Relaxed surfaces of Hf2ZrO (Cc)

Miller indices refer to the conventional cell with roughly a = 9.7 Å, b = 5.6 Å, c = 6.1 Å, beta = 122.3°. A slab's termination, or an adsorbate's site, needn't be the most stable one. Unless it was free, the lattice is the bulk crystal's, which may come from another functional.

A (021) slab (20 Hf, 10 O and 10 Zr atoms), relaxed in r2SCAN with the first 16 atoms held:
40
Lattice="6.062 0 0 -2.5537 9.3404 0 0 0 26.2876" pbc="T T F"
O 1.796 8.824 11.401
Hf 1.533 2.104 12.425
Zr -0.153 8.277 12.439
Hf 0.666 5.174 12.478
O -1.263 6.307 12.663
Hf 2.881 7.461 12.816
Zr 4.571 1.211 12.861
Hf 3.692 4.375 12.867
O 1.773 3.799 13.863
Hf 0.643 0.149 14.94
Zr -0.176 3.252 14.901
Hf -1.043 6.419 14.887
O 4.776 1.282 15.125
Hf 2.858 2.435 15.278
Zr 1.994 5.526 15.323
Hf 1.116 8.69 15.329
Hf 4.165 2.779 7.607
Hf 3.264 5.893 7.646
O 1.333 6.977 7.551
Zr 2.423 9.018 7.624
Zr 1.055 1.922 7.935
Hf 0.206 5.139 7.996
Hf -0.639 8.113 8.031
O 4.366 4.534 8.943
Hf 3.269 0.877 9.986
Zr 2.415 3.955 9.963
Hf 1.569 7.138 9.954
O 1.309 1.983 10.189
Hf -0.611 3.149 10.343
Hf 0.202 0.061 10.408
Zr -1.465 6.219 10.411
O -0.823 8.099 16.317
Zr 3.324 7.544 17.316
Hf 5.015 1.449 17.352
Hf 4.092 4.47 17.485
Zr 1.966 0.576 17.626
Hf 0.269 6.756 17.612
Hf 0.96 3.75 17.76
O 2.165 5.635 17.755
O -0.807 3.11 18.554

A (021) slab (40 Hf, 20 O and 20 Zr atoms), relaxed in r2SCAN with the first 28 atoms held:
80
Lattice="9.6832 0 0 3.1974 11.6949 0 0 0 27.3114" pbc="T T F"
Hf 3.194 2.449 11.377
Zr 6.403 2.467 11.422
Hf 9.687 2.479 11.428
Hf 4.793 8.296 11.377
Zr 8.002 8.314 11.422
Hf 11.285 8.327 11.428
O 9.637 4.482 12.425
O 11.236 10.33 12.425
Hf 1.625 0.661 13.448
Hf 3.224 6.508 13.448
Hf 4.815 0.687 13.502
Zr 8.024 0.659 13.462
Hf 6.414 6.535 13.502
Zr 9.623 6.507 13.462
O 6.417 2.249 13.687
O 8.016 8.097 13.687
Hf 8.036 3.796 13.84
Hf 9.634 9.643 13.84
Zr 1.561 3.814 13.885
Hf 4.845 3.827 13.891
Zr 3.16 9.661 13.885
Hf 6.444 9.674 13.891
O 4.796 5.83 14.887
O 6.394 11.677 14.887
Zr 3.183 2.006 15.925
Hf 6.467 2.008 15.911
Zr 4.781 7.854 15.925
Hf 8.065 7.855 15.911
O 11.181 7.687 7.773
Zr 11.105 9.625 8.489
Zr 9.589 3.791 8.633
O 7.929 5.415 8.552
O 9.553 11.292 8.574
Hf 3.144 3.78 8.668
Hf 6.381 3.854 8.664
Hf 4.736 9.677 8.699
Hf 7.987 9.715 8.69
Hf 9.607 6.947 8.853
Zr 3.114 7.011 8.933
Zr 1.567 1.162 8.966
Hf 4.895 1.161 9.024
Hf 6.478 6.994 9.023
Hf 7.994 1.161 9.07
O 4.808 3.138 9.979
O 6.41 8.974 9.974
Hf 8.059 5.149 10.973
Hf 1.558 5.183 10.96
Zr 4.764 5.161 11.003
Hf 3.18 11.016 11.004
Zr 6.37 11.017 10.996
Hf 9.643 11.016 10.991
O 1.567 0.908 11.225
O 3.178 6.754 11.207
Hf 9.658 2.016 15.981
Hf 11.236 7.882 15.973
O 1.581 3.588 16.145
O 3.162 9.441 16.16
Hf 3.172 5.179 16.333
Zr 6.41 5.156 16.345
Hf 9.681 5.159 16.354
Hf 4.803 11.001 16.373
Zr 8.002 11.016 16.365
Hf 11.29 11.016 16.364
O 8.025 1.327 17.356
O 9.616 7.194 17.351
Hf 4.86 3.323 18.302
Zr 7.997 3.333 18.339
Hf 1.604 3.298 18.359
Hf 3.261 9.148 18.374
Zr 9.595 9.195 18.351
Hf 6.43 9.226 18.499
Hf 8.03 6.484 18.637
Hf 3.25 0.697 18.663
Hf 6.432 0.652 18.664
Zr 9.693 0.678 18.735
Zr 11.283 6.467 18.686
O 6.434 4.939 18.779
Hf 4.926 6.568 18.817
O 8.045 10.818 18.803
O 4.807 8.455 19.568

A (001) slab (12 Hf, 6 O and 6 Zr atoms), relaxed in r2SCAN with the first 8 atoms held:
24
Lattice="5.5963 0 0 -2.781 4.8564 0 0 0 29.1102" pbc="T T F"
Hf 2.532 1.188 12.632
Hf -0.198 2.839 12.63
Zr 2.552 4.476 12.638
O 0.692 1.241 13.916
Hf 4.446 1.255 15.197
Hf 1.656 2.804 15.195
Zr -1.179 4.461 15.203
O 3.485 2.826 16.48
Zr 2.512 1.272 7.491
Hf -0.243 2.864 7.581
Hf 2.567 4.467 7.575
O 3.481 2.865 8.799
Zr 4.37 1.226 10.033
Hf 1.639 2.875 10.039
Hf -1.139 4.443 10.03
O 0.678 4.446 11.335
Hf 2.59 1.221 17.775
Zr -0.226 2.841 17.785
Hf 2.554 4.416 17.785
O 0.71 4.47 19.01
Hf 4.484 1.182 20.287
Zr 1.568 2.801 20.335
Hf -1.149 4.546 20.284
O 0.665 1.168 21.304

A (30-1) slab (28 Hf, 14 O and 14 Zr atoms), relaxed in r2SCAN with the first 24 atoms held:
56
Lattice="5.6135 0 0 0 15.3895 0 0 0 24.7394" pbc="T T F"
Zr 2.346 0.012 10.728
O 4.228 1.29 10.738
Hf 2.298 5.136 10.747
Zr 0.461 7.707 10.728
O 4.193 8.984 10.738
Hf 0.509 12.831 10.747
Hf 0.45 2.569 10.784
Hf 2.357 10.264 10.784
Zr 3.268 2.582 12.342
Zr 5.152 10.276 12.342
Hf 5.104 0.011 12.361
O 1.386 3.859 12.352
Hf 5.164 5.139 12.398
Hf 3.316 7.706 12.361
O 1.421 11.554 12.352
Hf 3.256 12.833 12.398
Hf 2.357 0.014 14.012
Hf 0.509 2.581 13.974
Zr 2.346 5.151 13.955
O 4.228 6.429 13.966
Hf 0.45 7.708 14.012
Hf 2.298 10.276 13.974
Zr 0.461 12.846 13.955
O 4.193 14.124 13.966
Zr 0.319 2.567 7.63
O 4.166 3.847 7.581
Hf 2.537 5.08 7.644
Zr 2.487 10.262 7.63
O 4.254 11.542 7.581
Hf 0.27 12.775 7.644
Hf 2.451 0.078 7.658
Hf 0.356 7.773 7.658
O 1.485 6.442 9.014
O 1.322 14.136 9.014
Hf 3.29 2.569 9.139
Zr 5.22 5.153 9.061
Hf 5.131 10.264 9.139
Zr 3.2 12.848 9.061
Hf 5.094 0.017 9.16
Hf 3.326 7.711 9.16
Zr 5.093 0.015 15.581
Hf 5.11 5.136 15.573
Zr 3.327 7.71 15.581
Hf 3.31 12.83 15.573
O 1.357 1.282 15.702
Hf 3.213 2.532 15.689
O 1.45 8.977 15.702
Hf 5.207 10.227 15.689
Zr 0.31 2.662 17.108
O 4.172 3.875 17.11
Hf 2.46 5.101 17.063
Hf 0.355 7.62 17.071
Zr 2.497 10.357 17.108
O 4.249 11.569 17.11
Hf 0.347 12.796 17.063
Hf 2.452 15.315 17.071

A (110) slab (12 Hf, 6 O and 6 Zr atoms), relaxed in r2SCAN with the first 8 atoms held:
24
Lattice="5.5963 0 0 2.7907 5.3815 0 0 0 28.1277" pbc="T T F"
Zr 1.666 2.321 12.129
O 3.538 1.101 12.542
Hf 8.159 5.264 12.951
Hf 4.416 2.808 13.692
Hf 2.578 0.353 14.426
O 3.526 4.517 14.827
Hf 7.282 3.31 15.266
Zr 5.422 0.857 15.998
Zr 4.536 0.722 7.708
O 3.562 5.063 7.98
Hf 5.26 3.871 8.38
Hf 1.553 1.306 9.11
Hf 2.53 4.224 9.771
O 6.296 3.048 10.161
Hf 4.455 1.816 10.602
Zr 5.377 4.77 11.372
Zr 4.5 3.792 16.768
O 6.354 2.582 17.157
Hf 2.569 1.375 17.599
Hf 7.207 4.305 18.337
Hf 5.43 1.814 19.085
O 3.548 0.693 19.504
Hf 4.581 4.681 19.751
Zr 2.507 2.382 20.458

A (31-1) slab (16 Hf, 8 O and 8 Zr atoms), relaxed in r2SCAN with the first 11 atoms held:
32
Lattice="6.062 0 0 0.8866 8.2193 0 0 0 25.281" pbc="T T F"
Zr 4.144 3.059 11.238
Hf 2.386 5.839 11.23
Hf 5.852 0.331 11.292
O 6.092 2.367 12.185
O 6.519 6.502 12.167
Hf 1.949 1.724 13.139
Zr 6.313 4.436 13.096
Hf 4.601 7.145 13.137
Hf 4.985 1.725 14.028
Zr 1.567 7.164 14.036
Hf 3.276 4.436 14.09
Hf 1.963 1.638 7.615
Hf 4.549 7.25 7.617
Zr 6.272 4.405 7.654
Hf 5.008 1.703 8.513
Hf 3.27 4.435 8.517
Zr 1.519 7.161 8.466
O 3.018 2.4 9.352
O 3.508 6.469 9.366
Zr 2.814 0.327 10.321
Hf 5.408 5.844 10.35
Hf 1.128 3.038 10.354
O 3.052 2.401 14.961
O 3.519 6.462 14.972
Zr 2.854 0.324 15.8
Hf 1.133 2.969 16.052
Hf 5.427 5.879 16.06
Hf 2.364 5.836 16.738
Zr 4.2 3.044 16.77
Hf 5.872 0.309 16.908
O 5.939 2.247 17.583
O 6.736 6.573 17.589

A (010) slab (16 Hf, 8 O and 8 Zr atoms), relaxed in r2SCAN:
32
Lattice="6.0689 0 0 -0.8946 8.1849 0 0 0 26.1918" pbc="T T F"
O 4.317 4.913 7.648
Zr 0.895 1.343 8.452
Hf 2.634 4.129 8.481
Hf 4.311 6.782 8.513
Hf -0.406 4.133 9.086
Zr 3.956 1.415 9.497
Hf 1.296 6.796 9.471
O 1.47 4.718 10.237
O 1.928 0.642 10.303
Hf 1.64 2.684 11.165
Zr 3.431 5.326 11.236
Hf -0.88 8.152 11.259
Zr 0.369 5.367 12.109
Hf 4.749 2.622 12.212
Hf 2.136 8.154 12.163
O 4.97 0.58 13.105
O 4.523 4.673 13.087
Hf 2.583 4.062 14.029
Hf 4.301 6.714 13.979
Zr 0.817 1.275 14.083
Hf -0.433 4.06 14.933
Zr 3.879 1.234 14.956
Hf 1.193 6.776 15.027
O 1.481 4.734 15.889
O 1.917 0.626 15.954
Hf 1.743 2.704 16.721
Zr 3.509 5.508 16.695
Hf 0.042 0.04 17.105
Hf 3.081 0.036 17.711
Hf 4.758 2.69 17.679
Zr 0.448 5.435 17.74
O 4.764 0.821 18.544
